Relaxed structures from a DFT study of interstitial Si in RuSi (Pm-3m)

They can include metastable forms and reference structures, such as a clean host or a free molecule. Learned potentials proposed many of the starting structures, and made any amorphous part.

A periodic cell (Ru54Si55), relaxed in r2SCAN:
109
Lattice="8.7413 8.7413 0 8.7413 0 8.7413 8.7413 -8.7413 0" pbc="T T T"
Ru 8.662 -5.807 0
Ru 5.854 -2.93 0
Ru 8.754 -2.929 0
Ru 11.641 -2.929 0
Ru 14.54 -2.93 0
Ru 3.324 -0.138 0
Ru 17.07 -0.14 0
Ru 6.012 0.006 0
Ru 8.798 -0.012 0
Ru 11.597 -0.012 0
Ru 14.383 0.006 0
Si 1.455 1.007 0.001
Ru 2.991 2.934 0
Ru 5.859 2.913 0
Ru 8.751 2.903 0
Ru 11.644 2.903 0
Ru 14.536 2.914 0
Ru 8.716 5.796 0
Ru 11.679 5.796 0
Si 10.197 7.378 1.344
Si 7.286 -4.378 1.448
Si 13.109 -4.378 1.448
Si 7.32 -1.457 1.443
Si 13.074 -1.457 1.444
Si 10.197 1.455 1.434
Si 7.29 4.369 1.445
Si 10.197 4.397 1.433
Si 13.105 4.369 1.445
Si 10.198 -4.376 1.453
Si 4.457 -1.518 1.514
Si 10.197 -1.46 1.457
Si 15.937 -1.518 1.514
Si 4.447 1.455 1.472
Si 7.315 1.455 1.452
Si 13.079 1.455 1.452
Si 15.948 1.455 1.472
Si 10.198 -7.171 2.046
Ru 5.844 -2.92 2.916
Ru 8.745 -2.905 2.916
Ru 11.65 -2.905 2.916
Ru 14.551 -2.92 2.916
Ru 2.968 -0.024 2.933
Ru 5.854 -0.003 2.924
Ru 8.747 0.002 2.912
Ru 11.648 0.002 2.912
Ru 14.54 -0.003 2.924
Ru 17.427 -0.024 2.933
Ru 5.841 2.914 2.913
Ru 8.746 2.92 2.897
Ru 11.649 2.92 2.897
Ru 14.553 2.914 2.913
Ru 8.741 5.834 2.906
Ru 11.654 5.834 2.906
Ru 11.711 -5.771 2.967
Ru 17.425 2.97 2.967
Si 10.197 1.445 4.245
Si 16.019 -4.339 4.318
Si 10.197 4.401 4.339
Si 13.117 4.402 4.318
Si 13.125 -7.284 4.386
Si 10.197 -4.341 4.403
Si 13.118 -4.339 4.424
Si 7.283 -1.464 4.358
Si 10.197 -1.459 4.38
Si 13.112 -1.464 4.358
Si 16.024 -1.464 4.384
Si 18.939 -1.459 4.361
Si 7.27 1.457 4.355
Si 13.125 1.457 4.355
Si 16.012 1.457 4.386
Si 16.019 4.403 4.424
Si 13.112 7.277 4.384
Si 18.939 1.445 4.498
Ru 14.554 -5.827 5.829
Ru 17.426 -5.772 5.775
Ru 8.741 -2.907 5.835
Ru 11.654 -2.907 5.835
Ru 14.585 -2.92 5.826
Ru 17.486 -2.905 5.825
Ru 20.392 -2.905 5.826
Ru 8.686 -0.024 5.809
Ru 11.709 -0.024 5.809
Ru 14.596 -0.003 5.818
Ru 17.488 0.002 5.829
Ru 20.39 0.002 5.829
Ru 23.282 -0.003 5.818
Ru 14.582 2.914 5.829
Ru 17.487 2.92 5.844
Ru 20.391 2.92 5.845
Ru 11.711 2.97 5.775
Ru 14.551 5.821 5.826
Si 10.198 1.57 6.697
Si 13.198 -1.518 7.228
Si 15.937 7.223 7.227
Si 15.948 -7.287 7.269
Si 13.105 -4.372 7.296
Si 16.027 -4.378 7.293
Si 18.939 -4.376 7.289
Si 16.062 -1.457 7.298
Si 18.939 -1.46 7.285
Si 21.816 -1.457 7.298
Si 13.188 1.455 7.269
Si 16.057 1.455 7.29
Si 18.939 1.455 7.308
Si 21.821 1.454 7.29
Si 13.109 4.363 7.293
Si 16.031 4.369 7.296
Si 18.939 4.397 7.309
Si 10.197 -1.363 7.398

A periodic cell (Ru54Si55), relaxed in r2SCAN:
109
Lattice="8.7413 8.7413 0 8.7413 0 8.7413 8.7413 -8.7413 0" pbc="T T T"
Ru 2.985 -2.926 0.009
Ru 8.755 -2.926 0.002
Ru 11.64 -2.926 0.002
Ru 6.01 -0.007 0.01
Ru 14.385 -0.007 0.01
Ru 8.668 5.815 0.008
Si 10.197 8.217 0.964
Si 10.197 -4.34 1.446
Si 10.197 4.124 1.385
Si 10.197 -7.037 1.524
Si 7.313 -4.367 1.458
Si 13.082 -4.367 1.458
Si 4.503 -1.456 1.455
Si 7.344 -1.457 1.455
Si 10.197 -1.457 1.455
Si 13.051 -1.457 1.455
Si 15.892 -1.456 1.455
Si 10.197 1.427 1.464
Si 4.444 1.471 1.459
Si 7.313 1.454 1.452
Si 13.082 1.454 1.452
Si 15.951 1.471 1.459
Si 7.21 4.357 1.45
Si 13.185 4.357 1.45
Si 10.197 6.352 1.945
Ru 11.661 -5.81 2.926
Ru 14.555 -5.832 2.915
Ru 6.01 -2.906 2.899
Ru 8.798 -2.904 2.927
Ru 11.596 -2.904 2.927
Ru 14.385 -2.907 2.9
Ru 2.985 0.013 2.901
Ru 5.873 0.012 2.923
Ru 8.755 0.013 2.907
Ru 11.64 0.013 2.907
Ru 14.522 0.012 2.923
Ru 17.41 0.013 2.901
Ru 8.721 2.918 2.913
Ru 11.674 2.918 2.913
Ru 14.581 2.91 2.915
Ru 17.474 2.931 2.926
Ru 17.097 -2.933 3.005
Ru 12.039 5.809 3.005
Si 18.939 -1.523 4.334
Si 10.197 4.48 4.26
Si 13.096 -7.291 4.353
Si 10.197 -4.36 4.383
Si 15.971 -4.445 4.436
Si 13.077 -4.339 4.382
Si 7.321 -1.458 4.37
Si 13.074 -1.458 4.37
Si 10.197 -1.438 4.387
Si 15.954 -1.41 4.395
Si 18.939 1.435 4.351
Si 7.291 1.456 4.373
Si 10.197 1.464 4.391
Si 13.104 1.456 4.373
Si 16.04 1.45 4.353
Si 13.165 4.296 4.436
Si 16.059 4.402 4.382
Si 13.182 7.331 4.394
Ru 14.539 -5.827 5.825
Ru 14.557 -2.915 5.829
Ru 17.464 -2.912 5.841
Ru 8.723 -0.001 5.81
Ru 11.672 -0.001 5.81
Ru 14.579 0.002 5.822
Ru 17.492 -0.005 5.796
Ru 20.385 -0.005 5.796
Ru 23.298 0.002 5.822
Ru 8.743 2.914 5.825
Ru 11.652 2.914 5.825
Ru 14.597 2.914 5.825
Ru 17.488 2.914 5.825
Ru 20.389 2.914 5.825
Ru 11.672 5.829 5.841
Ru 14.579 5.826 5.829
Ru 11.644 -2.908 5.855
Ru 17.492 5.833 5.855
Si 15.972 -7.209 7.215
Si 13.164 1.532 7.215
Si 13.096 -4.363 7.298
Si 16.032 -4.369 7.278
Si 18.939 -4.377 7.26
Si 13.182 -1.503 7.256
Si 16.062 -1.455 7.281
Si 18.939 -1.475 7.264
Si 21.815 -1.455 7.281
Si 10.197 -1.39 7.316
Si 16.059 1.426 7.269
Si 18.939 1.447 7.268
Si 21.819 1.426 7.269
Si 13.104 4.373 7.278
Si 16.04 4.378 7.298
Si 18.939 4.393 7.299
Si 15.954 7.238 7.256
Si 10.197 1.348 7.391
Ru 12.039 0.02 8.646
Ru 25.838 0.02 8.646
Ru 17.462 -5.831 8.738
Ru 14.614 -2.925 8.728
Ru 23.263 -2.925 8.728
Ru 17.54 -0.009 8.724
Ru 20.338 -0.009 8.724
Ru 11.674 2.91 8.738
Ru 14.581 2.919 8.736
Ru 17.474 2.897 8.724
Ru 20.403 2.897 8.724
Ru 23.296 2.919 8.736

A periodic cell (Ru54Si55), relaxed in r2SCAN:
109
Lattice="8.7413 8.7413 0 8.7413 0 8.7413 8.7413 -8.7413 0" pbc="T T T"
Ru 11.645 -2.91 0.005
Ru 5.922 -0.001 0.002
Ru 8.748 -0.001 0.006
Ru 14.369 -0.001 0.006
Ru 11.645 2.908 0.005
Si 9.81 8.74 1.072
Si 10.181 -4.269 1.438
Si 7.296 -1.457 1.441
Si 10.187 -1.435 1.445
Si 16.065 -1.348 1.42
Si 16.065 1.347 1.42
Si 10.187 1.433 1.445
Si 7.297 1.455 1.441
Si 10.18 4.268 1.438
Si 10.291 -6.74 1.548
Si 7.274 -4.38 1.453
Si 13.128 -4.352 1.454
Si 4.407 -1.459 1.456
Si 13.099 -1.444 1.455
Si 13.099 1.443 1.455
Si 4.407 1.458 1.456
Si 7.275 4.378 1.453
Si 13.128 4.35 1.454
Si 10.292 6.738 1.548
Ru 8.734 -0.001 2.834
Ru 5.842 -2.916 2.902
Ru 8.747 -2.91 2.903
Ru 11.654 -2.895 2.912
Ru 14.573 -2.903 2.904
Ru 5.834 -0.001 2.902
Ru 11.647 -0.001 2.905
Ru 14.546 -0.001 2.928
Ru 5.842 2.915 2.902
Ru 8.747 2.909 2.903
Ru 11.654 2.893 2.912
Ru 14.573 2.901 2.904
Ru 11.72 -5.771 2.978
Ru 17.456 -2.946 2.96
Ru 2.956 -0.001 2.956
Ru 17.456 2.944 2.96
Ru 11.721 5.769 2.979
Ru 17.428 -0.001 3.15
Si 7.287 -1.445 4.33
Si 7.287 1.444 4.33
Si 13.103 -7.312 4.361
Si 10.196 -4.352 4.385
Si 16.018 -4.391 4.375
Si 13.123 -4.285 4.38
Si 16.01 -1.461 4.401
Si 18.939 -1.459 4.407
Si 10.197 -1.445 4.357
Si 13.109 -1.442 4.367
Si 10.197 1.443 4.357
Si 13.109 1.441 4.367
Si 16.009 1.46 4.401
Si 18.939 1.458 4.407
Si 13.123 4.284 4.38
Si 10.196 4.351 4.385
Si 16.018 4.39 4.375
Si 13.104 7.31 4.361
Ru 8.748 -0.001 5.626
Ru 14.532 -5.806 5.79
Ru 8.737 -2.923 5.803
Ru 11.646 -2.903 5.831
Ru 14.57 -2.905 5.828
Ru 17.477 -2.919 5.838
Ru 20.385 -2.916 5.841
Ru 5.806 -0.001 5.806
Ru 11.669 -0.001 5.804
Ru 14.575 -0.001 5.834
Ru 20.386 -0.001 5.833
Ru 8.737 2.921 5.803
Ru 11.646 2.901 5.831
Ru 14.57 2.904 5.828
Ru 17.476 2.918 5.838
Ru 20.385 2.914 5.841
Ru 14.532 5.805 5.79
Ru 17.485 -0.001 5.922
Si 15.897 -7.113 7.155
Si 15.897 7.112 7.155
Si 13.117 -4.392 7.275
Si 16.02 -4.354 7.278
Si 18.937 -4.38 7.274
Si 13.142 -1.461 7.268
Si 18.925 -1.457 7.296
Si 16.039 -1.443 7.297
Si 21.814 -1.445 7.286
Si 10.162 -1.349 7.321
Si 10.162 1.348 7.322
Si 16.039 1.442 7.297
Si 21.814 1.444 7.286
Si 13.142 1.459 7.268
Si 18.925 1.455 7.296
Si 13.117 4.39 7.276
Si 16.02 4.352 7.278
Si 18.936 4.378 7.273
Ru 8.273 -0.001 8.271
Ru 17.444 -5.815 8.702
Ru 11.702 -2.946 8.713
Ru 14.58 -2.919 8.734
Ru 17.478 -2.918 8.735
Ru 23.287 -2.923 8.736
Ru 11.891 -0.001 8.688
Ru 20.317 -0.001 8.734
Ru 11.702 2.944 8.713
Ru 14.58 2.918 8.734
Ru 17.478 2.917 8.735
Ru 23.287 2.921 8.736
Ru 17.444 5.813 8.702

A periodic cell (Ru54Si55), relaxed in r2SCAN:
109
Lattice="8.7413 8.7413 0 8.7413 0 8.7413 8.7413 -8.7413 0" pbc="T T T"
Ru 5.818 -5.812 -0.001
Ru 11.64 -5.841 0.007
Ru 8.719 -2.894 0.011
Ru 11.658 0.011 0.011
Ru 5.818 2.929 0.003
Ru 8.737 2.959 0.007
Ru 11.636 -2.913 0.054
Ru 8.741 0.031 0.055
Si 10.121 -7.302 1.453
Si 7.268 -4.378 1.454
Si 10.17 -4.373 1.454
Si 13.091 -4.369 1.454
Si 7.305 -1.45 1.454
Si 15.769 -1.51 1.454
Si 4.607 -1.372 1.454
Si 10.188 -1.441 1.454
Si 13.072 -1.432 1.454
Si 16.124 1.364 1.453
Si 4.339 1.456 1.454
Si 7.285 1.487 1.454
Si 10.207 1.491 1.454
Si 13.109 1.495 1.454
Si 7.297 4.403 1.454
Si 10.255 4.42 1.454
Si 12.994 4.495 1.454
Si 11.12 6.811 1.454
Si 9.255 7.79 1.454
Ru 8.733 -5.796 2.928
Ru 11.64 -5.841 2.9
Ru 14.559 -5.812 2.904
Ru 8.719 -2.894 2.896
Ru 11.636 -2.913 2.853
Ru 14.542 -2.913 2.918
Ru 5.835 0.03 2.917
Ru 8.741 0.031 2.853
Ru 11.658 0.011 2.896
Ru 14.562 0.017 2.93
Ru 11.644 2.914 2.928
Ru 14.559 2.929 2.908
Ru 8.737 2.959 2.9
Ru 14.555 5.842 2.93
Ru 17.46 -2.888 2.982
Ru 20.399 0.006 2.983
Ru 17.453 0.109 3.295
Ru 11.664 5.75 3.295
Si 10.19 -4.356 4.33
Si 13.071 -4.368 4.334
Si 7.278 -1.438 4.338
Si 10.188 -1.441 4.307
Si 13.099 -1.444 4.338
Si 7.306 1.486 4.334
Si 10.187 1.474 4.33
Si 13.095 -7.284 4.352
Si 16.023 -4.339 4.352
Si 16.002 -1.446 4.441
Si 13.101 1.477 4.36
Si 15.941 1.54 4.421
Si 18.976 1.499 4.438
Si 13.177 4.319 4.421
Si 10.142 4.36 4.438
Si 16.017 4.382 4.36
Si 13.116 7.304 4.441
Si 18.93 -1.441 4.499
Ru 11.638 -2.886 5.641
Ru 8.738 0.004 5.641
Ru 14.554 -8.723 5.811
Ru 11.647 -5.815 5.813
Ru 14.559 -5.812 5.796
Ru 17.471 -5.809 5.813
Ru 8.72 -2.909 5.779
Ru 14.564 -2.901 5.811
Ru 11.657 0.027 5.778
Ru 14.555 0.019 5.837
Ru 11.647 2.926 5.835
Ru 17.471 2.933 5.835
Ru 14.564 5.84 5.837
Ru 17.461 -2.909 5.87
Ru 20.398 0.027 5.87
Ru 14.559 2.929 5.853
Ru 20.38 -2.886 6.007
Ru 17.48 0.004 6.007
Si 10.188 -1.441 7.149
Si 15.941 -7.202 7.228
Si 13.177 -4.422 7.228
Si 13.116 -1.437 7.208
Si 10.235 1.499 7.211
Si 18.883 4.36 7.211
Si 16.002 7.296 7.207
Si 16.017 -4.359 7.288
Si 18.931 -4.356 7.318
Si 16.019 -1.438 7.311
Si 18.93 -1.441 7.341
Si 21.84 -1.444 7.31
Si 13.095 1.457 7.296
Si 16.047 1.486 7.315
Si 18.928 1.474 7.318
Si 21.842 1.477 7.288
Si 13.071 4.373 7.315
Si 16.023 4.402 7.296
Ru 11.664 -2.991 8.354
Ru 8.712 0.109 8.353
Ru 17.474 -5.796 8.721
Ru 14.555 -2.899 8.718
Ru 23.283 -2.913 8.731
Ru 11.658 0.005 8.666
Ru 14.576 0.03 8.731
Ru 23.304 0.017 8.718
Ru 20.385 2.914 8.721
Ru 17.46 5.854 8.666

A periodic cell (Ru54Si55), relaxed in r2SCAN:
109
Lattice="8.7413 8.7413 0 8.7413 0 8.7413 8.7413 -8.7413 0" pbc="T T T"
Ru 8.749 -8.699 0.005
Ru 8.749 -5.807 0.015
Ru 8.749 -2.915 0.015
Ru 2.92 0.024 0.004
Ru 5.836 -0.005 0.004
Ru 8.749 -0.023 0.005
Ru 11.662 -0.005 0.004
Ru 14.577 0.024 0.004
Si 6.704 4.381 1.348
Si 10.794 4.381 1.347
Si 10.2 -7.243 1.464
Si 7.315 -4.361 1.463
Si 10.182 -4.361 1.462
Si 12.993 -4.361 1.473
Si 7.297 -1.479 1.464
Si 10.2 -1.479 1.464
Si 4.394 -1.434 1.461
Si 13.104 -1.434 1.461
Si 16.018 -1.37 1.463
Si 7.277 1.389 1.463
Si 10.221 1.389 1.463
Si 4.363 1.453 1.461
Si 13.135 1.453 1.461
Si 16.038 1.498 1.464
Si 13.246 4.38 1.473
Si 10.221 7.371 1.463
Si 8.749 4.38 1.911
Ru 11.672 -8.704 2.921
Ru 8.749 -5.761 2.93
Ru 11.661 -5.812 2.916
Ru 8.749 -2.962 2.93
Ru 5.837 -2.91 2.916
Ru 11.661 -2.91 2.916
Ru 14.557 -2.849 2.942
Ru 8.749 -0.176 2.912
Ru 5.825 -0.018 2.922
Ru 11.672 -0.018 2.921
Ru 14.566 0.037 2.922
Ru 17.49 0.195 2.912
Ru 5.816 2.868 2.942
Ru 11.681 2.868 2.942
Ru 14.578 2.929 2.916
Ru 11.681 5.892 2.942
Ru 17.49 -2.493 3.057
Ru 8.749 2.511 3.057
Si 16.146 -4.361 4.282
Si 10.092 4.38 4.281
Si 13.106 -7.276 4.382
Si 10.206 -4.361 4.377
Si 13.129 -4.361 4.377
Si 7.306 -1.484 4.375
Si 10.192 -1.484 4.375
Si 13.106 -1.446 4.382
Si 15.976 -1.36 4.436
Si 19.004 -1.36 4.436
Si 7.235 1.379 4.436
Si 10.263 1.379 4.436
Si 13.132 1.466 4.382
Si 16.047 1.503 4.375
Si 18.933 1.503 4.375
Si 13.11 4.38 4.377
Si 16.033 4.38 4.377
Si 13.132 7.295 4.382
Ru 11.665 -5.814 5.823
Ru 14.584 -5.818 5.825
Ru 11.665 -2.908 5.823
Ru 14.584 -2.904 5.825
Ru 20.396 -2.904 5.825
Ru 8.749 -0.018 5.848
Ru 11.664 -0.007 5.838
Ru 14.574 0.027 5.838
Ru 17.49 0.037 5.848
Ru 20.406 0.027 5.838
Ru 11.655 2.924 5.825
Ru 14.574 2.928 5.823
Ru 17.49 2.936 5.846
Ru 14.574 5.833 5.823
Ru 17.49 5.824 5.846
Ru 14.574 8.734 5.838
Ru 17.49 -5.843 5.864
Ru 17.49 -2.879 5.864
Si 16.045 -7.268 7.29
Si 13.152 -4.361 7.259
Si 16.057 -4.361 7.262
Si 18.923 -4.361 7.262
Si 16.045 -1.453 7.29
Si 18.935 -1.453 7.29
Si 10.197 -1.45 7.296
Si 13.172 -1.441 7.257
Si 21.808 -1.441 7.257
Si 10.194 1.473 7.29
Si 13.066 1.46 7.257
Si 16.042 1.469 7.296
Si 18.938 1.469 7.296
Si 21.914 1.46 7.257
Si 13.087 4.38 7.259
Si 16.037 4.38 7.293
Si 18.943 4.38 7.293
Si 16.042 7.291 7.296
Ru 14.593 -5.813 8.739
Ru 20.387 -5.813 8.739
Ru 14.593 -2.909 8.739
Ru 20.387 -2.909 8.739
Ru 11.715 -2.847 8.689
Ru 23.265 -2.847 8.689
Ru 17.49 2.845 8.725
Ru 14.523 2.867 8.69
Ru 20.457 2.867 8.689
Ru 17.49 5.915 8.724

A periodic cell (Ru54Si55), relaxed in r2SCAN:
109
Lattice="8.7413 8.7413 0 8.7413 0 8.7413 8.7413 -8.7413 0" pbc="T T T"
Ru 8.743 -2.92 0.008
Ru 5.795 0.001 0.004
Ru 11.648 0.02 0.008
Ru 5.825 2.92 0.001
Ru 5.854 5.839 0.004
Ru 11.668 -2.897 0.052
Ru 8.723 -0.003 0.052
Si 10.265 -7.03 1.451
Si 7.259 -4.371 1.451
Si 13.123 -4.353 1.451
Si 10.186 -4.333 1.451
Si 4.334 -1.517 1.451
Si 7.263 -1.469 1.451
Si 10.195 -1.45 1.451
Si 13.127 -1.431 1.451
Si 16.057 -1.384 1.451
Si 4.351 1.441 1.451
Si 10.204 1.433 1.451
Si 16.131 1.355 1.451
Si 7.267 1.453 1.451
Si 13.132 1.47 1.451
Si 10.126 4.131 1.451
Si 7.298 4.399 1.451
Si 13.001 4.486 1.451
Si 10.685 6.36 1.451
Si 9.704 8.225 1.451
Ru 11.667 -5.804 2.915
Ru 5.84 -2.906 2.925
Ru 8.743 -2.92 2.893
Ru 11.668 -2.897 2.85
Ru 14.595 -2.902 2.898
Ru 5.795 0.001 2.898
Ru 8.723 -0.003 2.85
Ru 11.648 0.02 2.893
Ru 14.55 0.005 2.925
Ru 5.825 2.92 2.901
Ru 8.724 2.903 2.915
Ru 11.653 2.924 2.928
Ru 14.566 2.92 2.905
Ru 17.479 2.917 2.927
Ru 17.49 -2.92 2.98
Ru 20.383 0.019 2.98
Ru 17.386 0.025 3.293
Ru 11.745 5.815 3.292
Si 13.093 -7.285 4.349
Si 10.198 -4.361 4.335
Si 16.038 -4.357 4.349
Si 13.123 -4.333 4.331
Si 10.195 -1.45 4.304
Si 13.11 -1.452 4.328
Si 7.28 -1.449 4.328
Si 7.268 1.432 4.331
Si 10.192 1.46 4.335
Si 15.996 -1.497 4.436
Si 13.113 1.462 4.357
Si 15.955 1.539 4.418
Si 18.94 1.477 4.439
Si 13.176 4.302 4.418
Si 10.191 4.363 4.438
Si 16.018 4.379 4.357
Si 13.135 7.337 4.435
Si 18.936 -1.451 4.497
Ru 11.64 -2.9 5.639
Ru 8.75 0 5.638
Ru 11.655 -5.826 5.809
Ru 14.566 -5.821 5.793
Ru 8.727 -2.919 5.776
Ru 14.569 -2.909 5.811
Ru 5.821 0.009 5.811
Ru 11.663 0.018 5.776
Ru 14.562 0.008 5.833
Ru 8.735 2.925 5.808
Ru 11.655 2.916 5.835
Ru 17.477 2.925 5.835
Ru 14.569 5.832 5.832
Ru 17.468 -2.919 5.867
Ru 20.404 0.018 5.867
Ru 14.566 2.92 5.85
Ru 20.381 -2.9 6.005
Ru 17.492 0 6.005
Si 10.195 -1.451 7.146
Si 15.955 -7.203 7.225
Si 13.176 -4.439 7.225
Si 13.135 -1.404 7.208
Si 10.199 1.477 7.205
Si 18.932 4.363 7.205
Si 15.996 7.244 7.208
Si 16.018 -4.363 7.286
Si 18.939 -4.361 7.308
Si 18.936 -1.45 7.339
Si 21.851 -1.452 7.316
Si 16.021 -1.449 7.316
Si 16.009 1.432 7.312
Si 13.093 1.457 7.294
Si 18.933 1.46 7.308
Si 21.854 1.462 7.286
Si 13.123 4.408 7.312
Si 16.038 4.384 7.294
Ru 11.745 -2.927 8.351
Ru 8.645 0.026 8.35
Ru 14.566 -5.821 8.738
Ru 17.479 -5.824 8.716
Ru 14.582 -2.906 8.718
Ru 11.641 0.019 8.663
Ru 23.291 0.005 8.718
Ru 11.667 2.938 8.728
Ru 17.465 2.903 8.728
Ru 20.394 2.924 8.716
Ru 17.49 5.821 8.663

A periodic cell (Ru54Si55), relaxed in r2SCAN:
109
Lattice="8.7413 8.7413 0 8.7413 0 8.7413 8.7413 -8.7413 0" pbc="T T T"
Ru 8.724 -8.655 0.004
Ru 8.746 -5.787 0.004
Ru 11.653 -5.635 0.004
Ru 5.863 -2.931 0.004
Ru 8.756 -2.895 0.004
Ru 14.588 -2.893 0.004
Ru 11.671 -2.849 0.004
Si 1.91 -1.449 0.004
Ru 5.863 0.033 0.004
Ru 8.756 -0.003 0.004
Ru 11.671 -0.05 0.004
Ru 14.588 -0.006 0.004
Ru 3.057 0.419 0.004
Ru 11.653 2.736 0.004
Ru 5.848 2.949 0.004
Ru 8.746 2.889 0.004
Ru 14.589 2.894 0.004
Ru 11.798 5.424 0.004
Ru 8.724 5.757 0.004
Si 4.281 -1.449 1.348
Si 7.29 -4.357 1.449
Si 13.116 -4.326 1.448
Si 7.262 -1.449 1.437
Si 10.204 -1.449 1.438
Si 13.116 1.428 1.448
Si 7.29 1.458 1.449
Si 10.204 -7.2 1.476
Si 10.205 -4.331 1.456
Si 13.119 -1.449 1.461
Si 16.035 -1.449 1.457
Si 10.205 1.433 1.456
Si 16.037 1.462 1.452
Si 4.436 1.552 1.518
Si 10.204 4.301 1.476
Si 13.177 4.291 1.518
Si 7.296 4.381 1.452
Si 10.089 7.292 2.05
Ru 11.683 -8.678 2.937
Ru 8.745 -5.806 2.917
Ru 11.663 -5.792 2.928
Ru 14.579 -5.803 2.92
Ru 5.825 -2.906 2.91
Ru 8.739 -2.901 2.901
Ru 11.657 -2.9 2.916
Ru 14.564 -2.902 2.92
Ru 5.825 0.008 2.91
Ru 8.739 0.003 2.901
Ru 11.657 0.002 2.916
Ru 14.564 0.004 2.92
Ru 8.745 2.907 2.917
Ru 11.663 2.894 2.928
Ru 14.579 2.904 2.92
Ru 11.684 5.78 2.937
Ru 17.431 -2.963 2.971
Ru 17.43 0.064 2.971
Si 10.214 -1.449 4.248
Si 7.259 -1.449 4.343
Si 7.257 1.471 4.322
Si 15.998 4.372 4.322
Si 13.123 -7.276 4.388
Si 10.202 -4.376 4.359
Si 13.123 -4.364 4.362
Si 15.998 -4.369 4.428
Si 13.118 -1.449 4.385
Si 16 -1.449 4.407
Si 10.202 1.478 4.359
Si 13.123 1.466 4.362
Si 15.998 1.471 4.428
Si 18.944 1.478 4.39
Si 10.202 4.365 4.39
Si 13.123 4.377 4.388
Si 13.118 7.292 4.365
Si 18.955 -1.449 4.502
Ru 14.579 -5.837 5.83
Ru 17.486 -5.805 5.833
Ru 11.684 -2.961 5.813
Ru 14.566 -2.906 5.839
Ru 17.48 -2.901 5.848
Ru 20.398 -2.9 5.833
Ru 14.566 0.007 5.839
Ru 17.48 0.002 5.848
Ru 20.398 0.002 5.833
Ru 23.305 0.004 5.83
Ru 8.689 0.064 5.779
Ru 11.683 0.063 5.813
Ru 11.663 2.949 5.822
Ru 14.579 2.938 5.83
Ru 17.486 2.907 5.833
Ru 20.404 2.894 5.822
Ru 14.564 5.839 5.83
Ru 17.431 5.778 5.779
Si 10.089 -1.449 6.7
Si 13.177 -4.45 7.232
Si 13.177 1.552 7.232
Si 16.037 -7.279 7.298
Si 16.031 -4.357 7.3
Si 18.946 -4.331 7.294
Si 16.003 -1.449 7.313
Si 18.945 -1.449 7.312
Si 21.86 -1.449 7.288
Si 18.946 1.433 7.294
Si 21.858 1.428 7.302
Si 10.204 1.542 7.273
Si 16.031 1.458 7.3
Si 18.946 4.301 7.273
Si 13.116 4.415 7.302
Si 16.037 4.381 7.298
Si 16.035 7.292 7.293
Si 13.022 -1.449 7.402

A periodic cell (Ru54Si55), relaxed in r2SCAN:
109
Lattice="8.7413 8.7413 0 8.7413 0 8.7413 8.7413 -8.7413 0" pbc="T T T"
Si 10.192 -8.231 0.953
Si 7.205 -4.371 1.44
Si 13.18 -4.37 1.439
Si 10.193 -4.138 1.374
Si 4.439 -1.485 1.448
Si 7.308 -1.468 1.441
Si 13.077 -1.468 1.441
Si 15.946 -1.485 1.448
Si 4.498 1.443 1.444
Si 7.339 1.443 1.444
Si 10.193 1.443 1.444
Si 13.046 1.443 1.444
Si 15.887 1.443 1.444
Si 10.193 4.326 1.435
Si 7.308 4.354 1.447
Si 13.077 4.354 1.447
Si 10.193 -1.44 1.453
Si 10.193 7.024 1.513
Si 10.193 -6.366 1.934
Ru 8.716 -2.931 2.902
Ru 11.669 -2.931 2.902
Ru 14.576 -2.923 2.904
Ru 2.981 -0.027 2.89
Ru 5.868 -0.026 2.912
Ru 8.75 -0.027 2.896
Ru 11.635 -0.027 2.896
Ru 14.517 -0.026 2.912
Ru 17.404 -0.027 2.89
Ru 6.005 2.893 2.889
Ru 8.793 2.89 2.916
Ru 11.592 2.89 2.916
Ru 14.38 2.893 2.889
Ru 8.728 5.797 2.915
Ru 11.657 5.797 2.915
Ru 14.55 5.818 2.904
Ru 12.034 -5.822 2.994
Ru 17.092 2.919 2.994
Si 10.193 -4.493 4.249
Si 16.035 -1.464 4.342
Si 18.934 -1.448 4.34
Si 18.934 1.51 4.324
Si 13.091 7.277 4.342
Si 13.177 -7.344 4.383
Si 16.054 -4.416 4.371
Si 13.16 -4.309 4.425
Si 7.286 -1.469 4.362
Si 10.193 -1.478 4.38
Si 13.099 -1.469 4.362
Si 7.316 1.444 4.359
Si 10.193 1.424 4.376
Si 13.069 1.444 4.359
Si 15.949 1.397 4.383
Si 10.193 4.346 4.372
Si 13.073 4.326 4.371
Si 15.967 4.432 4.425
Ru 14.574 -5.84 5.818
Ru 11.647 -2.928 5.814
Ru 14.592 -2.928 5.814
Ru 17.484 -2.928 5.814
Ru 8.718 -0.012 5.799
Ru 11.667 -0.012 5.799
Ru 14.574 -0.016 5.811
Ru 17.487 -0.009 5.785
Ru 20.381 -0.008 5.785
Ru 8.746 2.895 5.844
Ru 11.639 2.895 5.844
Ru 14.552 2.902 5.818
Ru 17.46 2.898 5.83
Ru 20.408 2.898 5.83
Ru 11.643 5.814 5.814
Ru 14.535 5.814 5.814
Ru 17.479 5.814 5.814
Ru 14.552 8.726 5.811
Si 15.949 -7.252 7.245
Si 13.16 -1.546 7.204
Si 13.177 1.489 7.245
Si 18.934 4.364 7.249
Si 15.967 7.196 7.204
Si 13.099 -4.386 7.267
Si 16.035 -4.391 7.287
Si 18.934 -4.407 7.288
Si 18.934 -1.46 7.257
Si 16.054 -1.44 7.258
Si 21.814 -1.44 7.258
Si 10.192 1.376 7.305
Si 16.057 1.441 7.27
Si 21.81 1.442 7.27
Si 18.934 1.462 7.253
Si 13.091 4.35 7.287
Si 16.027 4.355 7.267
Si 10.193 -1.362 7.38
Ru 12.034 -0.033 8.635
Ru 25.833 -0.033 8.635
Ru 17.405 -5.829 8.739
Ru 11.669 -2.924 8.727
Ru 14.576 -2.932 8.725
Ru 17.47 -2.911 8.713
Ru 20.398 -2.911 8.713
Ru 14.746 -0.007 8.74
Ru 17.535 -0.004 8.713
Ru 20.333 -0.004 8.713
Ru 23.121 -0.007 8.74
Ru 11.722 2.913 8.739
Ru 14.609 2.912 8.717
Ru 17.491 2.913 8.732
Ru 20.376 2.913 8.732
Ru 23.259 2.912 8.717
Ru 14.55 5.809 8.725
Ru 17.457 5.817 8.727
